Relaxed structures: F-43m AgI(111)A on P63/mmc MoTe2(0001)

4 cells of AgI(111)A on 7 of MoTe2(0001), with [10-1] along [5-4-10]; the film is strained by +1.9% and +1.9% in the plane and −2.0% along its normal. The learned potential PET-MAD placed the film on the substrate, for up to three pairs of terminations. DFT then relaxed up to 6 Å on each side of the interface, with the rest of the substrate held and the rest of the film rigid, and the same atoms of each slab alone.

The interface (24 Ag, 24 I, 28 Mo and 56 Te atoms), relaxed in r2SCAN+rVV10:
132
Lattice="-1.7729 9.2123 0 -7.0916 -6.1415 0 0 0 60.48" pbc="T T F"
Te -7.097 -2.047 6.814
Te -3.551 -2.047 6.814
Te -5.324 1.024 6.814
Te -1.778 1.024 6.814
Te -7.097 4.094 6.814
Te -3.551 4.094 6.814
Te -1.778 7.165 6.814
Mo -7.099 -4.094 8.604
Mo -5.326 -1.023 8.604
Mo -1.78 -1.023 8.604
Mo -7.099 2.048 8.604
Mo -3.553 2.048 8.604
Mo -5.326 5.119 8.604
Mo -1.78 5.119 8.604
Te -7.098 -2.047 10.398
Te -3.552 -2.047 10.398
Te -5.325 1.023 10.398
Te -1.779 1.023 10.398
Te -7.098 4.094 10.398
Te -3.552 4.094 10.398
Te -1.779 7.165 10.398
Te -7.092 -4.094 13.875
Te -5.319 -1.024 13.875
Te -1.773 -1.024 13.875
Te -7.092 2.047 13.875
Te -3.546 2.047 13.875
Te -5.319 5.118 13.875
Te -1.773 5.118 13.875
Mo -7.092 -2.047 15.671
Mo -3.546 -2.047 15.671
Mo -5.319 1.024 15.671
Mo -1.773 1.024 15.671
Mo -7.092 4.094 15.671
Mo -3.546 4.094 15.671
Mo -1.773 7.165 15.671
Te -7.092 -4.094 17.466
Te -5.319 -1.024 17.466
Te -1.773 -1.024 17.466
Te -7.092 2.047 17.466
Te -3.546 2.047 17.466
Te -5.319 5.118 17.466
Te -1.773 5.118 17.466
Te -7.092 -2.047 20.995
Te -3.546 -2.047 20.995
Te -5.319 1.024 20.995
Te -1.773 1.024 20.995
Te -7.092 4.094 20.995
Te -3.546 4.094 20.995
Te -1.773 7.165 20.995
Mo -7.092 -4.094 22.79
Mo -5.319 -1.024 22.79
Mo -1.773 -1.024 22.79
Mo -7.092 2.047 22.79
Mo -3.546 2.047 22.79
Mo -5.319 5.118 22.79
Mo -1.773 5.118 22.79
Te -7.092 -2.047 24.586
Te -3.546 -2.047 24.586
Te -5.319 1.024 24.586
Te -1.773 1.024 24.586
Te -7.092 4.094 24.586
Te -3.546 4.094 24.586
Te -1.773 7.165 24.586
Te -7.058 2.07 28.048
Te -7.067 -4.074 28.079
Te -5.282 -1.007 28.065
Te -1.744 -0.995 28.068
Te -3.502 2.081 28.077
Te -5.277 5.143 28.066
Te -1.73 5.131 28.073
Mo -5.284 1.048 29.843
Mo -7.054 4.114 29.847
Mo -1.739 7.185 29.844
Mo -7.045 -2.028 29.874
Mo -3.51 -2.026 29.863
Mo -1.746 1.039 29.88
Mo -3.51 4.13 29.874
Te -7.06 2.065 31.611
Te -7.051 -4.096 31.66
Te -5.269 -0.979 31.652
Te -1.729 -1.02 31.659
Te -3.535 2.09 31.659
Te -5.301 5.142 31.659
Te -1.71 5.154 31.66
Ag -6.967 -4.811 34.625
Ag -4.088 2.695 34.649
Ag -7.902 -0.397 34.754
I -5.913 -2.287 35.232
I -2.466 0.491 35.24
I -3.538 5.373 35.21
I -6.895 2.255 35.328
Ag -6.049 -2.3 38.047
Ag -2.437 0.763 38.046
Ag -3.362 5.354 38.028
Ag -6.88 2.3 38.192
I -5.099 0.231 38.926
I -1.599 3.314 38.912
I -6.025 4.88 38.929
I -2.467 7.894 38.925
Ag -5.106 0.24 41.758
Ag -1.56 3.311 41.758
Ag -5.992 4.846 41.758
Ag -2.447 7.917 41.758
I -6.88 -4.879 42.604
I -3.334 -1.808 42.604
I -7.766 -0.273 42.604
I -4.221 2.798 42.604
Ag -6.879 -4.878 45.441
Ag -3.333 -1.807 45.441
Ag -7.765 -0.272 45.441
Ag -4.219 2.799 45.441
I -5.994 -2.32 46.288
I -2.448 0.751 46.288
I -6.88 2.286 46.288
I -3.334 5.357 46.288
Ag -5.992 -2.319 49.124
Ag -2.446 0.752 49.124
Ag -6.879 2.287 49.124
Ag -3.333 5.358 49.124
I -5.107 0.239 49.971
I -1.561 3.31 49.971
I -5.994 4.845 49.971
I -2.448 7.916 49.971
Ag -7.378 2.594 52.055
Ag -3.292 5.877 52.354
Ag -5.082 0.648 52.791
Ag -1.381 3.668 52.811
Ag -6.137 5.304 52.94
I -3.253 -1.416 53.556
I -7.765 0.146 53.633
I -4.17 3.213 53.569
I -6.941 -4.688 53.654

The strained slab of F-43m AgI(111)A alone (24 Ag and 24 I atoms), relaxed in r2SCAN+rVV10:
48
Lattice="-1.7729 9.2123 0 -7.0916 -6.1415 0 0 0 32" pbc="T T F"
I -6.394 -1.601 6.808
I -3.06 1.309 6.805
I -7.475 2.989 6.807
I -4.024 6.169 6.808
Ag -1.286 6.398 7.337
Ag -4.66 3.5 7.382
Ag -0.432 2.058 7.463
Ag -5.888 -2.443 9.445
Ag -2.28 0.64 9.421
Ag -6.666 2.122 9.376
Ag -3.234 5.296 9.373
I -1.53 3.311 10.446
I -4.997 0.171 10.469
I -5.936 4.784 10.457
I -2.329 7.885 10.457
Ag -5.088 0.241 13.298
Ag -1.543 3.311 13.298
Ag -5.975 4.847 13.298
Ag -2.429 7.918 13.298
I -6.862 -4.878 14.145
I -3.317 -1.807 14.145
I -7.749 -0.272 14.145
I -4.203 2.799 14.145
Ag -6.861 -4.877 16.982
Ag -3.316 -1.807 16.982
Ag -7.748 -0.271 16.982
Ag -4.202 2.8 16.982
I -5.976 -2.319 17.828
I -2.43 0.752 17.828
I -6.863 2.287 17.828
I -3.317 5.358 17.828
Ag -5.975 -2.318 20.665
Ag -2.429 0.752 20.665
Ag -6.861 2.288 20.665
Ag -3.316 5.359 20.665
I -5.09 0.24 21.512
I -1.544 3.311 21.512
I -5.976 4.846 21.512
I -2.43 7.917 21.512
Ag -7.36 2.594 23.595
Ag -3.274 5.878 23.895
Ag -5.065 0.648 24.331
Ag -1.364 3.669 24.352
Ag -6.119 5.305 24.481
I -3.236 -1.416 25.097
I -4.152 3.213 25.11
I -6.923 -4.688 25.195
I -7.748 0.146 25.173

The interface (24 Ag, 24 I, 28 Mo and 56 Te atoms), relaxed in r2SCAN+rVV10:
132
Lattice="-1.7729 9.2123 0 -7.0916 -6.1415 0 0 0 64" pbc="T T F"
Te -7.097 -2.047 7.247
Te -3.551 -2.047 7.247
Te -5.324 1.024 7.247
Te -1.778 1.024 7.247
Te -7.097 4.094 7.247
Te -3.551 4.094 7.247
Te -1.778 7.165 7.247
Mo -7.099 -4.094 9.036
Mo -5.326 -1.023 9.036
Mo -1.78 -1.023 9.036
Mo -7.099 2.048 9.036
Mo -3.553 2.048 9.036
Mo -5.326 5.119 9.036
Mo -1.78 5.119 9.036
Te -7.098 -2.047 10.83
Te -3.552 -2.047 10.83
Te -5.325 1.023 10.83
Te -1.779 1.023 10.83
Te -7.098 4.094 10.83
Te -3.552 4.094 10.83
Te -1.779 7.165 10.83
Te -7.092 -4.094 14.308
Te -5.319 -1.024 14.308
Te -1.773 -1.024 14.308
Te -7.092 2.047 14.308
Te -3.546 2.047 14.308
Te -5.319 5.118 14.308
Te -1.773 5.118 14.308
Mo -7.092 -2.047 16.103
Mo -3.546 -2.047 16.103
Mo -5.319 1.024 16.103
Mo -1.773 1.024 16.103
Mo -7.092 4.094 16.103
Mo -3.546 4.094 16.103
Mo -1.773 7.165 16.103
Te -7.092 -4.094 17.899
Te -5.319 -1.024 17.899
Te -1.773 -1.024 17.899
Te -7.092 2.047 17.899
Te -3.546 2.047 17.899
Te -5.319 5.118 17.899
Te -1.773 5.118 17.899
Te -7.092 -2.047 21.428
Te -3.546 -2.047 21.428
Te -5.319 1.024 21.428
Te -1.773 1.024 21.428
Te -7.092 4.094 21.428
Te -3.546 4.094 21.428
Te -1.773 7.165 21.428
Mo -7.092 -4.094 23.223
Mo -5.319 -1.024 23.223
Mo -1.773 -1.024 23.223
Mo -7.092 2.047 23.223
Mo -3.546 2.047 23.223
Mo -5.319 5.118 23.223
Mo -1.773 5.118 23.223
Te -7.092 -2.047 25.018
Te -3.546 -2.047 25.018
Te -5.319 1.024 25.018
Te -1.773 1.024 25.018
Te -7.092 4.094 25.018
Te -3.546 4.094 25.018
Te -1.773 7.165 25.018
Te -7.078 -4.1 28.504
Te -5.307 -1.028 28.49
Te -1.759 -1.027 28.504
Te -7.077 2.043 28.503
Te -3.523 2.045 28.503
Te -5.307 5.103 28.501
Te -1.766 5.117 28.501
Mo -3.542 -2.06 30.283
Mo -7.08 -2.046 30.286
Mo -5.297 1.014 30.286
Mo -1.758 1.019 30.302
Mo -7.079 4.087 30.3
Mo -3.533 4.088 30.301
Mo -1.759 7.158 30.297
Te -7.076 -4.082 32.084
Te -5.305 -1.029 32.081
Te -1.775 -1.041 32.074
Te -7.064 2.034 32.08
Te -3.532 2.04 32.093
Te -5.308 5.114 32.091
Te -1.756 5.115 32.091
I -1.904 9.07 35.352
Ag -6.517 -4.302 36.977
I -5.845 -1.865 38.123
I -3.041 5.949 38.135
I -2.224 1.321 38.221
I -6.417 2.884 38.352
Ag -3.167 -1.247 38.757
Ag -7.508 0.373 38.96
Ag -3.839 3.408 39.234
Ag -6.75 -1.919 40.826
Ag -3.251 1.03 40.795
Ag -7.697 2.709 40.821
Ag -4.153 5.832 40.777
I -4.902 -3.966 41.883
I -1.356 -0.895 41.883
I -5.788 0.64 41.883
I -2.243 3.711 41.883
Ag -4.901 -3.965 44.72
Ag -1.355 -0.894 44.72
Ag -5.787 0.641 44.72
Ag -2.241 3.712 44.72
I -4.016 -1.407 45.567
I -0.47 1.664 45.567
I -4.902 3.199 45.567
I -1.356 6.27 45.567
Ag -4.014 -1.406 48.403
Ag -0.469 1.665 48.403
Ag -4.901 3.2 48.403
Ag -1.355 6.271 48.403
I -6.675 -1.919 49.25
I -3.129 1.152 49.25
I -7.561 2.687 49.25
I -4.016 5.758 49.25
Ag -6.674 -1.918 52.087
Ag -3.128 1.153 52.087
Ag -7.56 2.688 52.087
Ag -4.014 5.759 52.087
I -5.79 0.64 52.824
I -4.913 -3.979 52.951
I -1.363 -0.88 52.958
I -2.229 3.708 52.951
Ag -5.838 0.636 55.62
Ag -2.777 4.611 55.587
Ag -5.692 5.198 55.616
Ag -3.719 7.429 55.585
I -4.403 -1.538 56.776
I -4.656 2.948 56.788
I -1.341 6.622 56.775

The strained slab of F-43m AgI(111)A alone (24 Ag and 24 I atoms), relaxed in r2SCAN+rVV10:
48
Lattice="-1.7729 9.2123 0 -7.0916 -6.1415 0 0 0 35.84" pbc="T T F"
I -1.139 1.457 6.908
Ag -0.807 3.087 8.879
I -3.562 1.825 10.44
I -4.762 6.361 10.422
I -8.286 3.53 10.464
I -7.348 -1.023 10.551
Ag -5.562 3.609 11.017
Ag -4.595 -0.674 11.234
Ag -2.152 7.145 11.215
Ag -7.483 2.604 12.995
Ag -6.633 -2.01 13.109
Ag -3.076 1.088 13.091
Ag -3.989 5.644 13.057
I -4.921 -3.972 14.129
I -1.375 -0.901 14.129
I -5.808 0.634 14.129
I -2.262 3.705 14.129
Ag -4.92 -3.971 16.966
Ag -1.374 -0.9 16.966
Ag -5.806 0.635 16.966
Ag -2.261 3.706 16.966
I -4.035 -1.413 17.813
I -0.489 1.658 17.813
I -4.921 3.193 17.813
I -1.375 6.264 17.813
Ag -4.034 -1.412 20.649
Ag -0.488 1.659 20.649
Ag -4.92 3.194 20.649
Ag -1.374 6.265 20.649
I -6.694 -1.925 21.496
I -3.148 1.146 21.496
I -7.58 2.682 21.496
I -4.035 5.752 21.496
Ag -6.693 -1.924 24.333
Ag -3.147 1.147 24.333
Ag -7.579 2.682 24.333
Ag -4.034 5.753 24.333
I -5.81 0.634 25.07
I -4.932 -3.985 25.197
I -1.383 -0.886 25.204
I -2.248 3.702 25.197
Ag -2.796 4.605 27.834
Ag -3.738 7.424 27.831
Ag -5.857 0.63 27.866
Ag -5.712 5.192 27.863
I -4.422 -1.543 29.022
I -4.675 2.943 29.034
I -1.36 6.617 29.021
